Relaxed crystal structures

TiMo2C3 (P-3m1), relaxed in r2SCAN:
{"group": "P-3m1", "cell": {"a": 3.052, "c": 7.612}, "sites": [["Ti", "1a", 0, 0, 0], ["C", "2d", "1/3", "2/3", 0.1641], ["Mo", "2d", "2/3", "1/3", 0.3294], ["C", "1b", 0, 0, 0.5]]}

Mo4B2C3 (P63/mmc), relaxed in r2SCAN:
{"group": "P6_3/mmc", "cell": {"a": 2.915, "c": 24.629}, "sites": [["C", "2d", "2/3", "1/3", 0.25], ["Mo", "4f", "1/3", "2/3", 0.3072], ["C", "4f", "2/3", "1/3", 0.3646], ["Mo", "4f", "1/3", "2/3", 0.4217], ["B", "4f", "2/3", "1/3", 0.4877]]}

Mo3Re2B4C3 (P-6m2), relaxed in r2SCAN:
{"group": "P-6m2", "cell": {"a": 2.901, "c": 16.022}, "sites": [["C", "1e", "2/3", "1/3", 0], ["Re", "2h", "1/3", "2/3", 0.0872], ["B", "2i", "2/3", "1/3", 0.1824], ["B", "2h", "1/3", "2/3", 0.2237], ["Mo", "2i", "2/3", "1/3", 0.3233], ["C", "2h", "1/3", "2/3", 0.4113], ["Mo", "1f", "2/3", "1/3", 0.5]]}

Ti3W2Mo4C9 (R-3m), relaxed in r2SCAN:
{"group": "R-3m", "cell": {"a": 2.971, "c": 72.105}, "sites": [["Ti", "3a", 0, 0, 0], ["C", "6c", 0, 0, 0.6844], ["Mo", "6c", 0, 0, 0.3689], ["C", "6c", 0, 0, 0.7221], ["W", "6c", 0, 0, 0.4079], ["C", "6c", 0, 0, 0.7604], ["Mo", "6c", 0, 0, 0.447], ["C", "6c", 0, 0, 0.7979], ["Ti", "6c", 0, 0, 0.149], ["C", "3b", 0, 0, 0.5]]}

Ti2V2Mo5C9 (P-6m2), relaxed in r2SCAN:
{"group": "P-6m2", "cell": {"a": 2.979, "c": 23.179}, "sites": [["Mo", "1e", "2/3", "1/3", 0], ["C", "2h", "1/3", "2/3", 0.057], ["V", "2g", 0, 0, 0.1089], ["C", "2i", "2/3", "1/3", 0.1606], ["Mo", "2h", "1/3", "2/3", 0.2175], ["C", "2i", "2/3", "1/3", 0.274], ["Ti", "2g", 0, 0, 0.3294], ["C", "2h", "1/3", "2/3", 0.384], ["Mo", "2i", "2/3", "1/3", 0.4396], ["C", "1d", "1/3", "2/3", 0.5]]}
